Relaxed structures: Cmcm Hf3AlN(021) on P3221 SiO2(10-10)

3 cells of Hf3AlN(021) on 4 of SiO2(10-10), with [100] along [1-210]; the film is strained by +2.6% and −1.4% in the plane and −0.1% along its normal. The learned potential PET-MAD placed the film on the substrate, for up to three pairs of terminations. DFT then relaxed up to 6 Å on each side of the interface, with the rest of the substrate held and the rest of the film rigid, and the same atoms of each slab alone.

The interface (18 Al, 54 Hf, 18 N, 120 O and 60 Si atoms), relaxed in r2SCAN+rVV10:
270
Lattice="-9.748 0 0 -4.874 -10.7655 0 0 0 50.4" pbc="T T F"
O -10.149 -6.26 7.478
O -5.275 -6.26 7.478
O -5.275 -0.878 7.478
O -0.401 -0.878 7.478
Si -9.779 -7.012 8.729
Si -4.905 -7.012 8.729
Si -9.779 -1.629 8.729
Si -4.905 -1.629 8.729
O -10.487 -8.347 9.271
O -5.613 -8.347 9.271
O -10.487 -2.964 9.271
O -5.613 -2.964 9.271
O -8.673 -6.57 9.825
O -3.799 -6.57 9.825
O -8.673 -1.187 9.825
O -3.799 -1.187 9.825
O -12.494 -9.588 10.415
O -7.62 -9.588 10.415
O -7.62 -4.205 10.415
O -2.746 -4.205 10.415
Si -11.027 -8.972 10.661
Si -6.153 -8.972 10.661
Si -11.027 -3.589 10.661
Si -6.153 -3.589 10.661
Si -8.588 -5.385 10.937
Si -3.714 -5.385 10.937
Si -8.588 -0.003 10.937
Si -3.714 -0.003 10.937
O -10.067 -10.167 11.167
O -5.193 -10.167 11.167
O -10.067 -4.784 11.167
O -5.193 -4.784 11.167
O -11.06 -7.793 11.763
O -6.186 -7.793 11.763
O -6.186 -2.411 11.763
O -1.312 -2.411 11.763
O -8.052 -6.005 12.32
O -3.178 -6.005 12.32
O -8.052 -0.623 12.32
O -3.178 -0.623 12.32
Si -12.003 -7.187 12.923
Si -7.129 -7.187 12.923
Si -7.129 -1.804 12.923
Si -2.255 -1.804 12.923
O -12.946 -8.37 13.488
O -8.072 -8.37 13.488
O -8.072 -2.987 13.488
O -3.198 -2.987 13.488
O -11.078 -6.573 14.088
O -6.204 -6.573 14.088
O -6.204 -1.19 14.088
O -1.33 -1.19 14.088
O -10.093 -9.575 14.656
O -5.219 -9.575 14.656
O -10.093 -4.193 14.656
O -5.219 -4.193 14.656
Si -13.49 -8.971 14.882
Si -8.616 -8.971 14.882
Si -8.616 -3.588 14.882
Si -3.742 -3.588 14.882
Si -11.053 -5.383 15.182
Si -6.179 -5.383 15.182
Si -6.179 0 15.182
Si -1.305 0 15.182
O -12.53 -10.161 15.408
O -7.656 -10.161 15.408
O -7.656 -4.779 15.408
O -2.782 -4.779 15.408
O -8.641 -7.781 15.977
O -3.767 -7.781 15.977
O -8.641 -2.398 15.977
O -3.767 -2.398 15.977
O -10.51 -5.987 16.575
O -5.636 -5.987 16.575
O -5.636 -0.604 16.575
O -0.762 -0.604 16.575
Si -9.575 -7.177 17.143
Si -4.701 -7.177 17.143
Si -9.575 -1.794 17.143
Si -4.701 -1.794 17.143
O -10.51 -8.367 17.711
O -5.636 -8.367 17.711
O -10.51 -2.984 17.711
O -5.636 -2.984 17.711
O -8.641 -6.573 18.309
O -3.767 -6.573 18.309
O -8.641 -1.19 18.309
O -3.767 -1.19 18.309
O -12.53 -9.575 18.878
O -7.656 -9.575 18.878
O -7.656 -4.193 18.878
O -2.782 -4.193 18.878
Si -11.053 -8.971 19.103
Si -6.179 -8.971 19.103
Si -11.053 -3.588 19.103
Si -6.179 -3.588 19.103
Si -8.616 -5.383 19.403
Si -3.742 -5.383 19.403
Si -8.616 0 19.403
Si -3.742 0 19.403
O -10.093 -10.161 19.629
O -5.219 -10.161 19.629
O -10.093 -4.779 19.629
O -5.219 -4.779 19.629
O -11.078 -7.781 20.198
O -6.204 -7.781 20.198
O -6.204 -2.398 20.198
O -1.33 -2.398 20.198
O -8.073 -5.987 20.796
O -3.199 -5.987 20.796
O -8.073 -0.604 20.796
O -3.199 -0.604 20.796
Si -12.012 -7.177 21.364
Si -7.138 -7.177 21.364
Si -7.138 -1.794 21.364
Si -2.264 -1.794 21.364
O -12.947 -8.367 21.932
O -8.073 -8.367 21.932
O -8.073 -2.984 21.932
O -3.199 -2.984 21.932
O -11.078 -6.573 22.53
O -6.204 -6.573 22.53
O -6.204 -1.19 22.53
O -1.33 -1.19 22.53
O -10.093 -9.575 23.098
O -5.219 -9.575 23.098
O -10.093 -4.193 23.098
O -5.219 -4.193 23.098
Si -13.49 -8.971 23.324
Si -8.616 -8.971 23.324
Si -8.616 -3.588 23.324
Si -3.742 -3.588 23.324
Si -11.058 -10.751 23.606
Si -11.038 -5.38 23.619
Si -6.177 -5.383 23.615
Si -1.29 -0.012 23.645
O -12.543 -10.176 23.824
O -7.652 -4.782 23.833
O -7.642 -10.161 23.855
O -2.766 -4.767 23.855
O -8.672 -7.782 24.38
O -3.723 -7.751 24.413
O -8.641 -2.417 24.442
O -3.901 -2.483 24.512
O -5.618 -5.974 25.01
O -10.403 -5.914 24.999
O -0.73 -0.645 25.04
O -5.586 -0.487 25.007
Si -9.582 -7.191 25.556
Si -4.663 -7.148 25.585
Si -9.572 -1.862 25.637
Si -4.81 -1.751 25.635
O -5.564 -8.416 26.051
O -10.736 -8.205 26.056
O -10.517 -3.068 26.174
O -6.035 -2.651 26.228
O -8.502 -6.923 26.727
O -12.635 -9.809 26.824
O -3.865 -1.238 26.832
O -3.88 -6.536 26.87
O -7.927 -4.44 26.878
O -8.683 -1.418 26.915
O -7.597 -9.696 27.029
O -2.815 -4.171 27.2
Si -11.306 -9.027 27.3
Si -6.143 -9.114 27.359
Si -10.984 -3.955 27.421
Si -6.633 -3.614 27.351
O -10.26 -5.409 27.672
Si -8.585 -5.685 27.801
O -5.397 -4.568 27.785
Si -8.606 -10.73 27.867
O -10.11 -9.958 27.909
Si -3.865 -5.222 27.919
Si -8.478 -0.095 27.894
O -5.252 -10.369 28
O -11.804 -8.16 28.622
O -5.917 -8.097 28.655
O -10.61 -3.281 28.892
O -7.074 -3.077 28.87
Hf -7.295 -7.126 29.922
Hf -4.029 -7.12 29.875
Hf -10.547 -7.036 29.871
Al -7.343 -1.618 29.94
Al -3.905 -1.868 30.015
Al -0.907 -1.909 30.145
Hf -5.605 -9.793 30.227
Hf -5.589 -4.341 30.204
Hf -8.853 -4.174 30.345
Hf -8.973 -9.759 30.374
Hf -12.182 -9.65 30.353
Hf -2.488 -4.301 30.374
N -10.503 -5.303 31.278
N -7.261 -5.289 31.285
N -4.048 -5.394 31.369
Hf -8.921 -1.142 32.163
Hf -5.648 -1.068 32.174
Hf -2.424 -1.082 32.242
Al -7.263 -8.857 32.443
Hf -12.143 -6.49 32.383
Hf -5.676 -6.462 32.377
Hf -8.895 -6.43 32.394
Al -4.079 -8.864 32.475
Al -10.523 -8.825 32.491
Hf -10.532 -3.714 32.9
Hf -7.259 -3.7 32.903
Hf -4.049 -3.716 32.938
N -7.296 -1.542 33.66
N -4.037 -1.537 33.687
N -0.778 -1.543 33.686
Hf -12.157 -10.134 34.425
Hf -8.91 -10.131 34.442
Hf -5.667 -10.142 34.458
Al -8.9 -4.985 34.856
Al -5.656 -5.001 34.859
Al -2.417 -5 34.86
Hf -10.534 -7.377 35.022
Hf -7.284 -7.377 35.022
Hf -4.035 -7.377 35.022
Hf -8.909 -2.045 35.09
Hf -5.659 -2.045 35.09
Hf -2.41 -2.045 35.09
N -12.158 -8.479 36.056
N -8.909 -8.479 36.056
N -5.66 -8.479 36.056
Hf -10.534 -4.152 37.022
Hf -7.284 -4.152 37.022
Hf -4.035 -4.152 37.022
Hf -13.783 -9.583 37.089
Hf -10.534 -9.583 37.089
Hf -7.284 -9.583 37.089
Al -7.284 -1.197 37.283
Al -4.035 -1.197 37.283
Al -0.785 -1.197 37.283
Hf -12.158 -6.812 37.637
Hf -8.909 -6.812 37.637
Hf -5.66 -6.812 37.637
N -8.909 -4.68 38.446
N -5.659 -4.68 38.446
N -2.41 -4.68 38.446
Hf -8.907 -2.536 39.223
Hf -5.658 -2.536 39.223
Hf -2.408 -2.536 39.223
Al -10.532 -8.126 39.613
Al -7.282 -8.126 39.613
Al -4.033 -8.126 39.613
Hf -12.16 -10.519 39.77
Hf -8.91 -10.519 39.77
Hf -5.661 -10.519 39.77
Hf -10.534 -5.167 39.869
Hf -7.285 -5.167 39.869
Hf -4.035 -5.167 39.869
N -8.91 -0.892 40.739
N -5.66 -0.892 40.739
N -2.411 -0.892 40.739
Hf -10.533 -1.941 41.825
Hf -7.284 -1.941 41.825
Hf -4.034 -1.941 41.825
Hf -12.157 -7.315 41.961
Hf -8.908 -7.315 41.961
Hf -5.659 -7.315 41.961
Al -8.907 -4.312 42.126
Al -5.658 -4.312 42.126
Al -2.408 -4.312 42.126
Hf -13.782 -10.048 42.388
Hf -10.533 -10.048 42.388
Hf -7.284 -10.048 42.388
N -10.533 -8.09 42.896
N -7.284 -8.09 42.896
N -4.034 -8.09 42.896

The strained slab of Cmcm Hf3AlN(021) alone (18 Al, 54 Hf and 18 N atoms), relaxed in r2SCAN+rVV10:
90
Lattice="-9.748 0 0 -4.874 -10.7655 0 0 0 26.88" pbc="T T F"
Hf -10.467 -7.088 6.903
Hf -7.218 -7.088 6.903
Hf -3.968 -7.088 6.903
Al -10.474 -1.996 7.135
Al -7.225 -1.996 7.135
Al -3.975 -1.996 7.135
Hf -12.096 -9.667 7.421
Hf -8.847 -9.667 7.421
Hf -5.597 -9.667 7.421
Hf -8.85 -4.365 7.358
Hf -5.601 -4.365 7.358
Hf -2.351 -4.365 7.358
N -10.471 -5.399 8.401
N -7.222 -5.399 8.401
N -3.973 -5.399 8.401
Hf -8.847 -0.978 9.282
Hf -5.597 -0.978 9.282
Hf -2.348 -0.978 9.282
Hf -12.093 -6.458 9.478
Hf -8.844 -6.458 9.478
Hf -5.595 -6.458 9.478
Al -13.72 -8.809 9.553
Al -10.47 -8.809 9.553
Al -7.221 -8.809 9.553
Hf -10.472 -3.677 9.935
Hf -7.223 -3.677 9.935
Hf -3.973 -3.677 9.935
N -7.223 -1.51 10.731
N -3.973 -1.51 10.731
N -0.724 -1.51 10.731
Hf -12.096 -10.105 11.518
Hf -8.847 -10.105 11.518
Hf -5.598 -10.105 11.519
Al -8.848 -4.955 11.917
Al -5.598 -4.955 11.917
Al -2.349 -4.955 11.917
Hf -10.473 -7.343 12.087
Hf -7.223 -7.343 12.087
Hf -3.974 -7.343 12.087
Hf -8.848 -2.011 12.155
Hf -5.598 -2.011 12.155
Hf -2.349 -2.011 12.155
N -12.097 -8.445 13.122
N -8.848 -8.445 13.122
N -5.599 -8.445 13.122
Hf -10.473 -4.117 14.088
Hf -7.224 -4.117 14.088
Hf -3.974 -4.117 14.088
Hf -13.722 -9.549 14.155
Hf -10.473 -9.549 14.155
Hf -7.224 -9.549 14.155
Al -7.223 -1.163 14.348
Al -3.974 -1.163 14.348
Al -0.725 -1.163 14.348
Hf -12.098 -6.778 14.703
Hf -8.848 -6.778 14.703
Hf -5.599 -6.778 14.703
N -8.848 -4.646 15.511
N -5.599 -4.646 15.511
N -2.349 -4.646 15.511
Hf -8.846 -2.502 16.289
Hf -5.597 -2.502 16.289
Hf -2.348 -2.502 16.289
Al -10.471 -8.092 16.679
Al -7.222 -8.092 16.679
Al -3.973 -8.092 16.679
Hf -12.099 -10.485 16.836
Hf -8.85 -10.485 16.836
Hf -5.6 -10.485 16.836
Hf -10.473 -5.133 16.935
Hf -7.224 -5.133 16.935
Hf -3.975 -5.133 16.935
N -8.849 -0.858 17.804
N -5.6 -0.858 17.804
N -2.35 -0.858 17.804
Hf -10.472 -1.907 18.891
Hf -7.223 -1.907 18.891
Hf -3.974 -1.907 18.891
Hf -12.097 -7.281 19.027
Hf -8.847 -7.281 19.027
Hf -5.598 -7.281 19.027
Al -8.846 -4.278 19.192
Al -5.597 -4.278 19.192
Al -2.348 -4.278 19.192
Hf -13.722 -10.014 19.454
Hf -10.472 -10.014 19.454
Hf -7.223 -10.014 19.454
N -10.472 -8.056 19.962
N -7.223 -8.056 19.962
N -3.974 -8.056 19.962

The interface (18 Al, 54 Hf, 18 N, 120 O and 60 Si atoms), relaxed in r2SCAN+rVV10:
270
Lattice="-9.748 0 0 -4.874 -10.7655 0 0 0 50.4" pbc="T T F"
O -10.149 -6.26 7.669
O -5.275 -6.26 7.669
O -5.275 -0.878 7.669
O -0.401 -0.878 7.669
Si -9.779 -7.012 8.92
Si -4.905 -7.012 8.92
Si -9.779 -1.629 8.92
Si -4.905 -1.629 8.92
O -10.487 -8.347 9.463
O -5.613 -8.347 9.463
O -10.487 -2.964 9.463
O -5.613 -2.964 9.463
O -8.673 -6.57 10.016
O -3.799 -6.57 10.016
O -8.673 -1.187 10.016
O -3.799 -1.187 10.016
O -12.494 -9.588 10.606
O -7.62 -9.588 10.606
O -7.62 -4.205 10.606
O -2.746 -4.205 10.606
Si -11.027 -8.972 10.852
Si -6.153 -8.972 10.852
Si -11.027 -3.589 10.852
Si -6.153 -3.589 10.852
Si -8.588 -5.385 11.128
Si -3.714 -5.385 11.128
Si -8.588 -0.003 11.128
Si -3.714 -0.003 11.128
O -10.067 -10.167 11.359
O -5.193 -10.167 11.359
O -10.067 -4.784 11.359
O -5.193 -4.784 11.359
O -11.06 -7.793 11.955
O -6.186 -7.793 11.955
O -6.186 -2.411 11.955
O -1.312 -2.411 11.955
O -8.052 -6.005 12.511
O -3.178 -6.005 12.511
O -8.052 -0.623 12.511
O -3.178 -0.623 12.511
Si -12.003 -7.187 13.115
Si -7.129 -7.187 13.115
Si -7.129 -1.804 13.115
Si -2.255 -1.804 13.115
O -12.946 -8.37 13.679
O -8.072 -8.37 13.679
O -8.072 -2.987 13.679
O -3.198 -2.987 13.679
O -11.078 -6.573 14.28
O -6.204 -6.573 14.28
O -6.204 -1.19 14.28
O -1.33 -1.19 14.28
O -10.093 -9.575 14.848
O -5.219 -9.575 14.848
O -10.093 -4.193 14.848
O -5.219 -4.193 14.848
Si -13.49 -8.971 15.074
Si -8.616 -8.971 15.074
Si -8.616 -3.588 15.074
Si -3.742 -3.588 15.074
Si -11.053 -5.383 15.374
Si -6.179 -5.383 15.374
Si -6.179 0 15.374
Si -1.305 0 15.374
O -12.53 -10.161 15.6
O -7.656 -10.161 15.6
O -7.656 -4.779 15.6
O -2.782 -4.779 15.6
O -8.641 -7.781 16.168
O -3.767 -7.781 16.168
O -8.641 -2.398 16.168
O -3.767 -2.398 16.168
O -10.51 -5.987 16.766
O -5.636 -5.987 16.766
O -5.636 -0.604 16.766
O -0.762 -0.604 16.766
Si -9.575 -7.177 17.334
Si -4.701 -7.177 17.334
Si -9.575 -1.794 17.334
Si -4.701 -1.794 17.334
O -10.51 -8.367 17.903
O -5.636 -8.367 17.903
O -10.51 -2.984 17.903
O -5.636 -2.984 17.903
O -8.641 -6.573 18.501
O -3.767 -6.573 18.501
O -8.641 -1.19 18.501
O -3.767 -1.19 18.501
O -12.53 -9.575 19.069
O -7.656 -9.575 19.069
O -7.656 -4.193 19.069
O -2.782 -4.193 19.069
Si -11.053 -8.971 19.295
Si -6.179 -8.971 19.295
Si -11.053 -3.588 19.295
Si -6.179 -3.588 19.295
Si -8.616 -5.383 19.595
Si -3.742 -5.383 19.595
Si -8.616 0 19.595
Si -3.742 0 19.595
O -10.093 -10.161 19.821
O -5.219 -10.161 19.821
O -10.093 -4.779 19.821
O -5.219 -4.779 19.821
O -11.078 -7.781 20.389
O -6.204 -7.781 20.389
O -6.204 -2.398 20.389
O -1.33 -2.398 20.389
O -8.073 -5.987 20.987
O -3.199 -5.987 20.987
O -8.073 -0.604 20.987
O -3.199 -0.604 20.987
Si -12.012 -7.177 21.555
Si -7.138 -7.177 21.555
Si -7.138 -1.794 21.555
Si -2.264 -1.794 21.555
O -12.947 -8.367 22.124
O -8.073 -8.367 22.124
O -8.073 -2.984 22.124
O -3.199 -2.984 22.124
O -11.078 -6.573 22.722
O -6.204 -6.573 22.722
O -6.204 -1.19 22.722
O -1.33 -1.19 22.722
O -10.093 -9.575 23.29
O -5.219 -9.575 23.29
O -10.093 -4.193 23.29
O -5.219 -4.193 23.29
Si -13.49 -8.971 23.516
Si -8.616 -8.971 23.516
Si -8.616 -3.588 23.516
Si -3.742 -3.588 23.516
Si -11.049 -10.763 23.807
Si -6.176 -10.749 23.8
Si -11.052 -5.375 23.797
Si -6.157 -5.403 23.845
O -12.528 -10.168 24.021
O -7.664 -10.177 24.027
O -2.784 -4.786 24.031
O -7.628 -4.76 24.069
O -8.597 -7.798 24.641
O -3.828 -2.453 24.645
O -8.731 -2.425 24.611
O -3.819 -7.866 24.704
O -5.615 -6.061 25.244
O -10.443 -5.955 25.156
O -5.602 -0.576 25.187
O -0.635 -0.422 25.191
Si -9.6 -7.181 25.752
Si -4.696 -1.753 25.808
Si -9.561 -1.679 25.767
Si -4.729 -7.267 25.897
O -10.648 -8.366 26.126
O -10.773 -2.539 26.407
O -5.753 -2.765 26.527
O -5.651 -8.412 26.608
O -8.445 -1.293 26.851
O -3.61 -1.232 26.874
O -8.752 -6.548 26.992
O -3.782 -6.751 27.115
O -11.812 -4.786 27.145
O -12.654 -9.649 27.539
Si -11.123 -9.103 27.488
Si -10.956 -3.528 27.641
O -7.631 -9.684 27.73
O -10.193 -10.37 27.808
O -7.032 -4.695 27.777
Si -6.082 -9.301 27.882
O -9.465 -4.054 27.948
Si -5.811 -3.651 27.866
Si -3.242 -5.494 27.974
Si -8.498 -5.339 28.046
O -4.395 -4.373 28.022
Si -3.805 -0.161 28.118
O -5.232 -10.672 28.224
Si -8.438 -0.301 28.156
O -10.9 -7.984 28.618
O -1.843 -2.888 29.04
O -5.862 -8.467 29.32
O -5.847 -2.736 29.273
N -2.669 -5.848 29.568
N -8.806 -5.903 29.654
N -5.73 -5.911 29.988
Hf -10.599 -7.025 30.27
Hf -7.357 -1.623 30.435
Hf -4.078 -1.639 30.433
Hf -0.732 -1.611 30.376
Hf -7.292 -7.076 30.5
Hf -4.15 -7.021 30.513
Al -8.937 -9.537 30.747
Al -12.247 -9.518 30.774
Al -5.713 -9.544 30.834
Hf -2.414 -4.237 30.97
Hf -8.929 -4.257 31.075
Hf -5.718 -4.247 31.117
N -2.415 -2.06 31.749
N -8.954 -2.025 31.869
N -5.681 -2.042 31.867
Hf -13.816 -10.696 32.717
Hf -10.581 -10.703 32.661
Hf -7.329 -10.721 32.683
Al -10.582 -5.562 32.962
Al -7.359 -5.577 33.037
Al -4.034 -5.567 33.013
Hf -12.189 -7.943 33.161
Hf -8.955 -7.947 33.198
Hf -5.712 -7.937 33.246
Hf -10.578 -2.591 33.239
Hf -7.326 -2.586 33.262
Hf -4.049 -2.591 33.27
N -7.34 -9.055 34.247
N -10.575 -9.045 34.236
N -13.805 -9.026 34.25
Hf -8.947 -4.713 35.199
Hf -5.697 -4.713 35.199
Hf -2.448 -4.713 35.199
Hf -12.196 -10.145 35.266
Hf -8.947 -10.145 35.266
Hf -5.697 -10.145 35.266
Al -8.946 -1.758 35.46
Al -5.697 -1.758 35.46
Al -2.448 -1.758 35.46
Hf -10.571 -7.373 35.814
Hf -7.322 -7.373 35.814
Hf -4.073 -7.373 35.814
N -10.571 -5.226 36.615
N -7.322 -5.226 36.615
N -4.072 -5.226 36.615
Hf -10.571 -3.079 37.416
Hf -7.322 -3.079 37.416
Hf -4.073 -3.079 37.416
Al -12.196 -8.695 37.77
Al -8.947 -8.695 37.77
Al -5.697 -8.695 37.77
Hf -12.196 -5.759 38.019
Hf -8.946 -5.759 38.019
Hf -5.697 -5.759 38.019
Hf -8.947 -0.308 37.962
Hf -5.697 -0.308 37.962
Hf -2.448 -0.308 37.962
N -7.322 -1.4 38.991
N -4.073 -1.4 38.991
N -0.824 -1.4 38.991
Hf -10.575 -7.808 39.943
Hf -7.325 -7.808 39.943
Hf -4.076 -7.808 39.943
Al -10.567 -4.833 40.15
Al -7.318 -4.833 40.15
Al -4.068 -4.833 40.15
Hf -8.947 -2.479 40.094
Hf -5.698 -2.479 40.094
Hf -2.448 -2.479 40.094
Hf -12.196 -10.473 40.536
Hf -8.947 -10.473 40.536
Hf -5.697 -10.473 40.536
N -12.198 -8.359 41.335
N -8.949 -8.359 41.335
N -5.7 -8.359 41.335
Hf -12.199 -6.173 42.118
Hf -8.949 -6.173 42.118
Hf -5.7 -6.173 42.118
Hf -10.574 -3.412 42.645
Hf -7.324 -3.412 42.645
Hf -4.075 -3.412 42.645
Al -8.944 -0.963 42.631
Al -5.695 -0.963 42.631
Al -2.446 -0.963 42.631
Hf -10.574 -8.762 42.749
Hf -7.325 -8.762 42.749
Hf -4.076 -8.762 42.749

The strained slab of Cmcm Hf3AlN(021) alone (18 Al, 54 Hf and 18 N atoms), relaxed in r2SCAN+rVV10:
90
Lattice="-9.748 0 0 -4.874 -10.7655 0 0 0 26.88" pbc="T T F"
N -12.201 -5.942 6.993
N -8.952 -5.942 6.993
N -5.703 -5.942 6.993
Hf -10.578 -7.015 7.541
Hf -7.329 -7.015 7.541
Hf -4.079 -7.015 7.541
Hf -7.332 -1.667 7.674
Hf -4.083 -1.667 7.674
Hf -0.833 -1.667 7.674
Al -12.198 -9.501 7.797
Al -8.95 -9.501 7.797
Al -5.701 -9.502 7.797
Hf -8.956 -4.279 8.141
Hf -5.707 -4.279 8.141
Hf -2.457 -4.279 8.141
N -8.957 -2.088 9.04
N -5.707 -2.088 9.041
N -2.458 -2.088 9.041
Hf -13.828 -10.726 9.844
Hf -10.578 -10.726 9.845
Hf -7.329 -10.726 9.844
Al -10.579 -5.59 10.148
Al -7.33 -5.59 10.148
Al -4.08 -5.59 10.148
Hf -12.202 -8.002 10.346
Hf -8.953 -8.002 10.346
Hf -5.703 -8.002 10.347
Hf -10.58 -2.621 10.447
Hf -7.331 -2.621 10.447
Hf -4.081 -2.621 10.447
N -13.828 -9.08 11.401
N -10.578 -9.08 11.401
N -7.329 -9.08 11.401
Hf -12.202 -10.193 12.433
Hf -8.953 -10.193 12.433
Hf -5.703 -10.193 12.433
Hf -8.953 -4.762 12.365
Hf -5.703 -4.762 12.365
Hf -2.454 -4.762 12.365
Al -8.952 -1.807 12.626
Al -5.703 -1.807 12.626
Al -2.454 -1.807 12.626
Hf -10.578 -7.422 12.981
Hf -7.328 -7.422 12.981
Hf -4.079 -7.422 12.981
N -10.577 -5.274 13.781
N -7.328 -5.274 13.781
N -4.078 -5.274 13.781
Hf -10.577 -3.128 14.582
Hf -7.328 -3.128 14.582
Hf -4.079 -3.128 14.582
Al -12.202 -8.744 14.936
Al -8.953 -8.744 14.936
Al -5.703 -8.744 14.936
Hf -8.953 -0.357 15.129
Hf -5.703 -0.357 15.129
Hf -2.454 -0.357 15.129
Hf -12.202 -5.807 15.186
Hf -8.952 -5.807 15.186
Hf -5.703 -5.807 15.186
N -7.328 -1.448 16.157
N -4.079 -1.448 16.157
N -0.83 -1.448 16.157
Hf -10.58 -7.856 17.109
Hf -7.331 -7.856 17.109
Hf -4.082 -7.856 17.109
Al -10.573 -4.882 17.316
Al -7.324 -4.882 17.316
Al -4.074 -4.882 17.316
Hf -8.953 -2.527 17.261
Hf -5.704 -2.527 17.261
Hf -2.454 -2.527 17.261
Hf -12.202 -10.522 17.702
Hf -8.953 -10.522 17.702
Hf -5.703 -10.522 17.702
N -12.204 -8.408 18.501
N -8.955 -8.408 18.501
N -5.706 -8.408 18.501
Hf -12.205 -6.221 19.284
Hf -8.955 -6.221 19.284
Hf -5.706 -6.221 19.284
Hf -10.58 -3.46 19.811
Hf -7.33 -3.46 19.811
Hf -4.081 -3.46 19.811
Al -8.95 -1.011 19.797
Al -5.701 -1.011 19.797
Al -2.452 -1.011 19.797
Hf -10.58 -8.81 19.915
Hf -7.331 -8.81 19.915
Hf -4.082 -8.81 19.915
